Relaxed point defects in Al2GeTe (I-42d)

Each is one defect in a periodic cell, named by the atoms that it adds and removes. Nearby atoms may have rearranged, and its site needn't be the most stable one. Unless it was free, the lattice is the bulk crystal's, which may come from another functional.

Be in place of one Al atom (Al23BeGe12Te12, charge -1), relaxed in r2SCAN:
48
Lattice="2.9911 -8.9732 -5.9823 2.9911 8.9732 -5.9823 8.9732 -2.9911 5.9823" pbc="T T T"
Ge 5.971 -2.991 -8.968
Al 7.493 -1.719 -7.515
Al 4.533 1.787 -7.527
Al 4.503 -4.257 -7.448
Ge 8.957 -2.986 -5.996
Te 5.974 -0.004 -5.988
Ge 3.015 2.997 -6.009
Ge 3.102 -8.826 -5.853
Te 5.903 -6.045 -5.912
Be 4.315 -7.475 -4.476
Al 7.698 -4.509 -4.524
Al 13.767 -4.433 -4.498
Al 4.221 -1.497 -4.484
Al 10.211 -1.501 -4.492
Al 7.726 1.497 -4.493
Al 4.231 4.504 -4.491
Te 5.91 -8.912 -3.073
Ge 3.093 -6.122 -3.122
Ge 8.959 -5.978 -3.002
Te 5.972 -2.999 -2.999
Te 11.958 -2.99 -2.99
Ge 2.984 0.001 -2.983
Ge 8.971 0.001 -2.995
Te 5.971 2.993 -2.987
Al 7.442 -7.246 -1.527
Al 4.432 -4.787 -1.541
Al 10.462 -4.745 -1.502
Al 7.464 -1.24 -1.501
Al 4.448 1.267 -1.462
Al 10.47 1.252 -1.5
Al 7.479 4.747 -1.495
Al 10.513 -10.759 -1.441
Al 1.46 -1.183 -1.441
Te 8.96 -8.973 -0.015
Ge 5.966 -5.975 -0.021
Ge 11.954 -5.99 0
Te 2.997 -2.99 -0.01
Te 8.97 -2.986 -0.005
Ge 5.975 0.007 -0.001
Te 8.991 3.01 0
Al 10.76 -7.521 1.52
Al 7.214 -4.494 1.494
Al 4.725 -1.469 1.528
Al 10.741 -1.482 1.491
Al 7.226 1.503 1.494
Te 8.986 -5.973 3
Ge 6.001 -2.98 3.004
Te 8.974 0.001 2.986

Be in place of one Al atom (Al23BeGe12Te12, charge +1), loosely relaxed in r2SCAN:
48
Lattice="2.9911 -8.9732 -5.9823 2.9911 8.9732 -5.9823 8.9732 -2.9911 5.9823" pbc="T T T"
Ge 5.964 -2.986 -8.955
Al 4.504 -4.271 -7.454
Al 7.48 -1.711 -7.512
Al 4.511 1.749 -7.527
Ge 2.984 -2.997 -5.97
Ge 8.953 -2.986 -5.988
Te 5.964 -0.003 -5.98
Te 11.947 -0.009 -5.995
Ge 3.006 3 -6.002
Ge 8.957 2.987 -5.982
Te 5.98 5.98 -5.982
Te 5.908 -6.042 -5.9
Ge 3.092 -8.815 -5.812
Be 4.36 -7.483 -4.516
Al 7.693 -4.5 -4.523
Al 13.735 -4.436 -4.492
Al 4.224 -1.508 -4.478
Al 10.2 -1.5 -4.496
Al 7.694 1.502 -4.49
Al 4.228 4.497 -4.495
Te 5.897 -8.901 -3.053
Ge 3.057 -6.128 -3.108
Ge 8.957 -5.973 -2.988
Te 5.97 -3.005 -2.978
Te 11.942 -2.991 -2.984
Ge 2.979 0.02 -2.967
Ge 8.956 0.005 -2.992
Te 5.961 3.001 -2.98
Te 11.973 2.999 -2.968
Ge 8.977 5.986 -2.969
Al 4.436 -4.794 -1.557
Al 10.505 -10.755 -1.471
Al 7.444 -7.249 -1.541
Al 10.448 -4.737 -1.499
Al 7.464 -1.251 -1.502
Al 1.466 -1.194 -1.463
Al 4.454 1.274 -1.463
Al 10.448 1.257 -1.506
Al 7.468 4.736 -1.498
Te 8.967 -2.988 0.007
Ge 5.985 0.007 0.011
Te 8.988 3.017 0.006
Al 10.73 -7.523 1.479
Al 7.217 -4.494 1.483
Al 4.714 -1.458 1.514
Al 10.725 -1.478 1.479
Al 7.227 1.506 1.493
Te 8.975 0.001 2.999

Be in place of one Al atom (Al23BeGe12Te12, atomic moments summing to 0.5 μB), loosely relaxed in r2SCAN:
48
Lattice="2.9911 -8.9732 -5.9823 2.9911 8.9732 -5.9823 8.9732 -2.9911 5.9823" pbc="T T T"
Ge 5.967 -2.988 -8.967
Al 4.503 -4.263 -7.456
Al 7.485 -1.717 -7.516
Al 4.519 1.763 -7.529
Ge 8.954 -2.986 -5.999
Te 5.969 -0.004 -5.988
Ge 3.01 3 -6.011
Ge 8.959 2.988 -5.997
Te 5.905 -6.042 -5.912
Ge 3.095 -8.819 -5.832
Be 4.348 -7.481 -4.501
Al 7.698 -4.505 -4.528
Al 13.746 -4.436 -4.496
Al 4.222 -1.503 -4.484
Al 10.202 -1.5 -4.499
Al 7.707 1.5 -4.494
Al 4.228 4.501 -4.497
Te 5.903 -8.906 -3.067
Ge 3.07 -6.129 -3.123
Ge 8.959 -5.977 -3.002
Te 5.971 -3.002 -2.995
Te 11.948 -2.99 -2.993
Ge 2.983 0.014 -2.98
Ge 8.964 0.004 -3
Te 5.964 2.998 -2.989
Al 4.44 -4.795 -1.558
Al 10.511 -10.758 -1.468
Al 7.445 -7.246 -1.541
Al 10.454 -4.742 -1.506
Al 1.467 -1.187 -1.459
Al 7.466 -1.246 -1.507
Al 4.455 1.27 -1.466
Al 10.457 1.253 -1.506
Al 7.471 4.741 -1.5
Te 8.958 -8.981 -0.023
Ge 11.957 -5.987 0
Te 2.993 -2.994 -0.012
Te 8.97 -2.988 -0.005
Ge 5.983 0.005 -0.002
Te 8.989 3.014 -0.002
Al 10.744 -7.524 1.485
Al 7.215 -4.494 1.482
Al 4.723 -1.463 1.514
Al 10.734 -1.481 1.477
Al 7.227 1.504 1.489
Te 8.985 -5.975 3.004
Ge 5.992 -2.988 3.003
Te 8.977 0 2.986
